Relaxed structures: YOI on Bi2Se3

In the stack, the two sheets are strained by up to about 3% to share a cell.

The stack (Bi30I28O28Se45Y28), relaxed in r2SCAN+rVV10:
159
Lattice="12.3938 0 0 2.2722 17.6234 0 0 0 30.6137" pbc="T T F"
Se 2.098 3.51 6.98
Se 6.226 3.511 6.979
Se 10.356 3.512 6.979
Se 4.204 7.035 6.979
Se 8.333 7.037 6.979
Se 12.465 7.035 6.978
Se 2.18 10.56 6.978
Se 6.311 10.561 6.979
Se 10.443 10.562 6.978
Se 4.287 14.084 6.979
Se 8.419 14.086 6.978
Se 12.548 14.084 6.98
Se 6.392 17.608 6.979
Se 10.524 17.61 6.979
Se 14.654 17.61 6.979
Bi 4.158 2.348 8.55
Bi 2.216 12.92 8.55
Bi 8.452 16.446 8.549
Bi 12.585 16.445 8.549
Bi 8.289 2.348 8.55
Bi 12.421 2.346 8.551
Bi 2.132 5.873 8.551
Bi 6.266 5.873 8.552
Bi 10.397 5.872 8.551
Bi 4.24 9.397 8.551
Bi 8.371 9.396 8.551
Bi 12.501 9.398 8.551
Bi 6.345 12.919 8.551
Bi 10.476 12.92 8.55
Bi 4.323 16.444 8.551
Se 2.073 1.179 10.504
Se 6.206 1.174 10.507
Se 10.341 1.176 10.504
Se 4.184 4.697 10.505
Se 8.318 4.698 10.508
Se 12.444 4.702 10.507
Se 2.163 8.22 10.502
Se 6.298 8.222 10.501
Se 10.427 8.227 10.504
Se 4.275 11.749 10.499
Se 12.532 11.743 10.498
Se 8.402 11.751 10.502
Se 2.248 15.273 10.502
Se 6.374 15.279 10.5
Se 10.507 15.272 10.502
Bi 8.259 0.005 12.447
Bi 2.192 10.577 12.441
Bi 8.425 14.102 12.448
Bi 12.558 14.103 12.436
Bi 0.004 0.003 12.458
Bi 4.13 0.003 12.456
Bi 2.108 3.526 12.463
Bi 6.24 3.527 12.458
Bi 10.372 3.527 12.466
Bi 4.217 7.051 12.453
Bi 8.35 7.052 12.463
Bi 12.478 7.05 12.46
Bi 6.325 10.577 12.456
Bi 10.452 10.577 12.451
Bi 4.303 14.103 12.453
Se 4.161 2.368 14.035
Se 8.296 2.357 14.03
Se 12.429 2.359 14.045
Se 2.15 5.897 14.035
Se 6.286 5.888 14.032
Se 10.411 5.888 14.046
Se 4.266 9.41 14.016
Se 8.39 9.412 14.038
Se 12.523 9.428 14.022
Se 2.233 12.929 14.003
Se 6.36 12.932 14.033
Se 10.487 12.951 14.012
Se 12.589 16.45 14.011
Se 4.328 16.455 14.038
Se 8.454 16.468 14.021
I 2.166 0.806 17.629
I 5.877 2.054 17.632
I 9.576 3.324 17.637
I 0.874 4.571 17.633
I 4.571 5.836 17.634
I 8.28 7.093 17.627
I 6.994 10.871 17.63
I 5.718 14.653 17.632
I 11.98 8.334 17.651
I 3.277 9.619 17.657
I 10.71 12.108 17.662
I 2.007 13.402 17.673
I 9.441 15.892 17.651
I 13.135 17.18 17.661
Y 8.359 0.802 19.543
Y 12.063 2.06 19.541
Y 3.37 3.317 19.539
Y 7.076 4.576 19.539
Y 10.779 5.834 19.54
Y 2.086 7.092 19.542
Y 5.792 8.351 19.541
Y 9.495 9.609 19.542
Y 13.198 10.869 19.548
Y 4.509 12.129 19.545
Y 8.21 13.387 19.543
Y 11.915 14.647 19.549
Y 3.224 15.907 19.544
Y 6.926 17.165 19.54
O 0.312 0.172 20.61
O 6.506 0.17 20.626
O 4.013 1.429 20.606
O 10.21 1.432 20.63
O 1.522 2.689 20.629
O 7.716 2.689 20.607
O 5.224 3.946 20.626
O 11.421 3.946 20.61
O 2.73 5.204 20.608
O 8.925 5.206 20.628
O 6.433 6.464 20.606
O 12.63 6.462 20.629
O 3.94 7.722 20.628
O 10.135 7.722 20.61
O 1.445 8.98 20.61
O 7.642 8.981 20.626
O 5.15 10.241 20.608
O 11.345 10.239 20.632
O 2.658 11.5 20.633
O 8.851 11.499 20.608
O 6.36 12.758 20.628
O 12.557 12.757 20.615
O 3.868 14.018 20.611
O 10.061 14.016 20.631
O 7.569 15.276 20.607
O 13.766 15.278 20.632
O 5.077 16.536 20.628
O 11.272 16.536 20.612
Y 2.162 0.8 21.696
Y 5.865 2.059 21.694
Y 9.569 3.318 21.696
Y 0.878 4.576 21.696
Y 4.582 5.834 21.694
Y 8.285 7.093 21.695
Y 11.988 8.351 21.696
Y 3.298 9.61 21.695
Y 7.001 10.869 21.696
Y 10.704 12.128 21.696
Y 2.015 13.388 21.697
Y 5.718 14.647 21.696
Y 9.42 15.906 21.695
Y 13.125 17.166 21.696
I 8.358 0.8 23.595
I 12.062 2.058 23.596
I 3.372 3.317 23.596
I 7.074 4.576 23.596
I 10.778 5.834 23.596
I 2.088 7.093 23.596
I 5.791 8.352 23.595
I 9.494 9.611 23.596
I 13.198 10.87 23.596
I 4.508 12.128 23.596
I 8.211 13.388 23.596
I 11.914 14.646 23.596
I 3.224 15.905 23.596
I 6.927 17.164 23.595
